Relaxed structures: CaNiPt3O8

One point defect at a time was put into CaNiPt3O8: O vacancy (next to 1 Ni and 2 Pt); Ca-on-Pt antisite; Ni-on-Pt antisite. The perfect cell has 26 atoms. Its lattice was held, and the atoms relaxed.

CaNiPt3O8 (R-3m), spin-polarized, relaxed in HSE06:
{"group": "R-3m", "cell": {"a": 6.142, "c": 16.412}, "sites": [["Ca", "3a", 0, 0, 0], ["Ni", "3b", 0, 0, 0.5], ["O", "6c", 0, 0, 0.2244], ["O", "18h", 0.0145, 0.5073, 0.7714], ["Pt", "9d", 0, 0.5, 0.5]]}

CaNiPt3O8 (R-3m), spin-polarized, relaxed in PBEsol:
{"group": "R-3m", "cell": {"a": 6.17, "c": 16.032}, "sites": [["Ca", "3a", 0, 0, 0], ["Ni", "3b", 0, 0, 0.5], ["O", "6c", 0, 0, 0.2262], ["O", "18h", 0.0095, 0.5047, 0.7706], ["Pt", "9d", 0, 0.5, 0.5]]}

CaNiPt3O8 (R-3m), spin-polarized, relaxed in r2SCAN:
{"group": "R-3m", "cell": {"a": 6.172, "c": 16.208}, "sites": [["Ca", "3a", 0, 0, 0], ["Ni", "3b", 0, 0, 0.5], ["O", "6c", 0, 0, 0.2262], ["O", "18h", 0.0109, 0.5054, 0.7704], ["Pt", "9d", 0, 0.5, 0.5]]}

A neutral O vacancy (next to 1 Ni and 2 Pt) in CaNiPt3O8 (R-3m), 26-atom cell, spin-polarized, relaxed in HSE06:
25
Lattice="-6.1422 0 0 3.0711 -5.3193 0 3.0711 -1.7731 10.9413" pbc="T T T"
O -3.129 -3.597 1.708
O -4.724 -0.819 1.724
O -1.52 -0.811 1.708
O -0.059 -3.512 1.781
Pt -1.595 -4.4 2.728
Pt 1.477 -4.399 2.728
Ni -3.131 -1.738 2.727
Pt -0.058 -1.739 2.728
O 3.012 -5.285 3.679
O -1.539 -2.658 3.736
O -0.058 -5.201 3.753
O 1.404 -2.669 3.753
Ca -0.152 -3.459 5.455
O -1.412 -4.411 7.213
O 0.043 -1.891 7.213
O -2.982 -1.824 7.249
Pt 0.138 -5.282 8.175
Pt 1.572 -2.798 8.175
Pt -1.486 -2.688 8.234
Ni 3.185 -5.385 8.339
O 1.564 -6.251 9.231
O 4.769 -6.3 9.193
O 0.079 -3.592 9.166
O 3.125 -3.549 9.231
Ca 6.13 -7.085 10.903

A neutral O vacancy (next to 1 Ni and 2 Pt) in CaNiPt3O8 (R-3m), 26-atom cell, spin-polarized, relaxed in PBEsol:
25
Lattice="-6.1703 0 0 3.0851 -5.3436 0 3.0851 -1.7812 10.688" pbc="T T T"
O -3.137 -3.591 1.65
O -0.052 -3.532 1.707
O -4.717 -0.839 1.665
O -1.544 -0.831 1.65
Pt -1.595 -4.423 2.661
Pt 1.49 -4.423 2.661
Pt -0.052 -1.751 2.661
Ni -3.139 -1.75 2.66
O 3.032 -5.313 3.618
O -0.051 -5.255 3.675
O -1.562 -2.661 3.659
O 1.44 -2.672 3.675
Ca -0.137 -3.484 5.33
O -1.437 -4.445 7.041
O 0.045 -1.877 7.041
O -3.004 -1.828 7.065
Pt 0.138 -5.313 7.99
Pt 1.585 -2.807 7.99
Ni 3.162 -5.388 8.147
Pt -1.49 -2.702 8.052
O 1.592 -6.264 9.034
O 4.738 -6.298 8.981
O 0.08 -3.609 8.984
O 3.136 -3.59 9.034
Ca 6.15 -7.113 10.648

A neutral O vacancy (next to 1 Ni and 2 Pt) in CaNiPt3O8 (R-3m), 26-atom cell, spin-polarized, relaxed in r2SCAN:
25
Lattice="-6.1716 0 0 3.0858 -5.3447 0 3.0858 -1.7816 10.8052" pbc="T T T"
O -3.134 -3.601 1.667
O -0.049 -3.535 1.729
O -4.721 -0.838 1.683
O -1.534 -0.83 1.667
Pt -1.592 -4.426 2.693
Pt 1.494 -4.426 2.692
Ni -3.136 -1.752 2.692
Pt -0.049 -1.753 2.693
O 3.036 -5.316 3.659
O -0.048 -5.25 3.722
O -1.553 -2.667 3.705
O 1.437 -2.678 3.722
Ca -0.134 -3.486 5.391
O -1.445 -4.437 7.111
O 0.034 -1.875 7.111
O -3.01 -1.825 7.136
Pt 0.131 -5.303 8.071
Pt 1.572 -2.807 8.071
Pt -1.502 -2.696 8.135
Ni 3.184 -5.401 8.23
O 1.579 -6.263 9.133
O 4.758 -6.31 9.093
O 0.07 -3.604 9.079
O 3.128 -3.58 9.133
Ca 6.16 -7.119 10.766

A neutral Ca-on-Pt antisite in CaNiPt3O8 (R-3m), 26-atom cell, spin-polarized, relaxed in HSE06:
{"group": "C2/m", "cell": {"a": 10.639, "b": 6.142, "c": 11.502, "beta": 107.96}, "sites": [["Ca", "2d", 0, 0.5, 0.5], ["Ca", "4i", 0.2495, 0, 0.2478], ["Ni", "2b", 0, 0.5, 0], ["Ni", "2c", 0, 0, 0.5], ["O", "4i", 0.1378, 0, 0.9135], ["O", "4i", 0.1426, 0.5, 0.9074], ["O", "4i", 0.1485, 0, 0.4004], ["O", "4i", 0.1556, 0.5, 0.4071], ["O", "8j", 0.118, 0.2386, 0.0929], ["O", "8j", 0.1206, 0.22, 0.5921], ["Pt", "2a", 0, 0, 0], ["Pt", "4e", 0.25, 0.25, 0], ["Pt", "4f", 0.25, 0.25, 0.5]]}

A neutral Ca-on-Pt antisite in CaNiPt3O8 (R-3m), 26-atom cell, spin-polarized, relaxed in PBEsol:
{"group": "C2/m", "cell": {"a": 10.687, "b": 6.17, "c": 11.266, "beta": 108.43}, "sites": [["Ca", "2d", 0, 0.5, 0.5], ["Ca", "4i", 0.2489, 0, 0.2479], ["Ni", "2b", 0, 0.5, 0], ["Ni", "2c", 0, 0, 0.5], ["O", "4i", 0.1369, 0, 0.9107], ["O", "4i", 0.1397, 0.5, 0.9062], ["O", "4i", 0.1444, 0, 0.4003], ["O", "4i", 0.1526, 0.5, 0.4035], ["O", "8j", 0.1172, 0.2424, 0.0941], ["O", "8j", 0.1215, 0.2198, 0.5945], ["Pt", "2a", 0, 0, 0], ["Pt", "4e", 0.25, 0.25, 0], ["Pt", "4f", 0.25, 0.25, 0.5]]}

A neutral Ca-on-Pt antisite in CaNiPt3O8 (R-3m), 26-atom cell, spin-polarized, relaxed in r2SCAN:
{"group": "C2/m", "cell": {"a": 10.689, "b": 6.172, "c": 11.378, "beta": 108.25}, "sites": [["Ca", "2a", 0, 0, 0], ["Ca", "4i", 0.2495, 0.5, 0.7483], ["Ni", "2b", 0, 0.5, 0], ["Ni", "2c", 0, 0, 0.5], ["O", "4i", 0.1369, 0.5, 0.4109], ["O", "4i", 0.1404, 0, 0.4058], ["O", "4i", 0.1449, 0.5, 0.8999], ["O", "4i", 0.1532, 0, 0.9039], ["O", "8j", 0.1177, 0.2588, 0.5945], ["O", "8j", 0.1214, 0.2796, 0.0943], ["Pt", "2d", 0, 0.5, 0.5], ["Pt", "4e", 0.25, 0.25, 0], ["Pt", "4f", 0.25, 0.25, 0.5]]}

A neutral Ni-on-Pt antisite in CaNiPt3O8 (R-3m), 26-atom cell, spin-polarized, relaxed in HSE06:
{"group": "C2/m", "cell": {"a": 10.639, "b": 6.142, "c": 11.502, "beta": 107.96}, "sites": [["Ca", "4i", 0.2465, 0.5, 0.7484], ["Ni", "2b", 0, 0.5, 0], ["Ni", "2c", 0, 0, 0.5], ["Ni", "2d", 0, 0.5, 0.5], ["O", "4i", 0.1315, 0.5, 0.417], ["O", "4i", 0.1378, 0, 0.9133], ["O", "4i", 0.1427, 0, 0.4084], ["O", "4i", 0.1427, 0.5, 0.9074], ["O", "8j", 0.1119, 0.2745, 0.5877], ["O", "8j", 0.1182, 0.2387, 0.0932], ["Pt", "2a", 0, 0, 0], ["Pt", "4e", 0.25, 0.25, 0], ["Pt", "4f", 0.25, 0.25, 0.5]]}

A neutral Ni-on-Pt antisite in CaNiPt3O8 (R-3m), 26-atom cell, spin-polarized, relaxed in PBEsol:
{"group": "C2/m", "cell": {"a": 10.687, "b": 6.17, "c": 11.266, "beta": 108.43}, "sites": [["Ca", "4i", 0.2456, 0.5, 0.748], ["Ni", "2b", 0, 0.5, 0], ["Ni", "2c", 0, 0, 0.5], ["Ni", "2d", 0, 0.5, 0.5], ["O", "4i", 0.1324, 0.5, 0.4148], ["O", "4i", 0.1369, 0, 0.9106], ["O", "4i", 0.1397, 0.5, 0.9063], ["O", "4i", 0.14, 0, 0.4069], ["O", "8j", 0.1109, 0.2681, 0.5881], ["O", "8j", 0.1175, 0.2423, 0.0945], ["Pt", "2a", 0, 0, 0], ["Pt", "4e", 0.25, 0.25, 0], ["Pt", "4f", 0.25, 0.25, 0.5]]}

A neutral Ni-on-Pt antisite in CaNiPt3O8 (R-3m), 26-atom cell, spin-polarized, relaxed in r2SCAN:
{"group": "C2/m", "cell": {"a": 10.689, "b": 6.172, "c": 11.378, "beta": 108.25}, "sites": [["Ca", "4i", 0.2465, 0, 0.2484], ["Ni", "2a", 0, 0, 0], ["Ni", "2b", 0, 0.5, 0], ["Ni", "2c", 0, 0, 0.5], ["O", "4i", 0.1311, 0, 0.915], ["O", "4i", 0.1369, 0.5, 0.4107], ["O", "4i", 0.1404, 0, 0.4059], ["O", "4i", 0.1405, 0.5, 0.9068], ["O", "8j", 0.1113, 0.2287, 0.0889], ["O", "8j", 0.1179, 0.2587, 0.5948], ["Pt", "2d", 0, 0.5, 0.5], ["Pt", "4e", 0.25, 0.25, 0], ["Pt", "4f", 0.25, 0.25, 0.5]]}
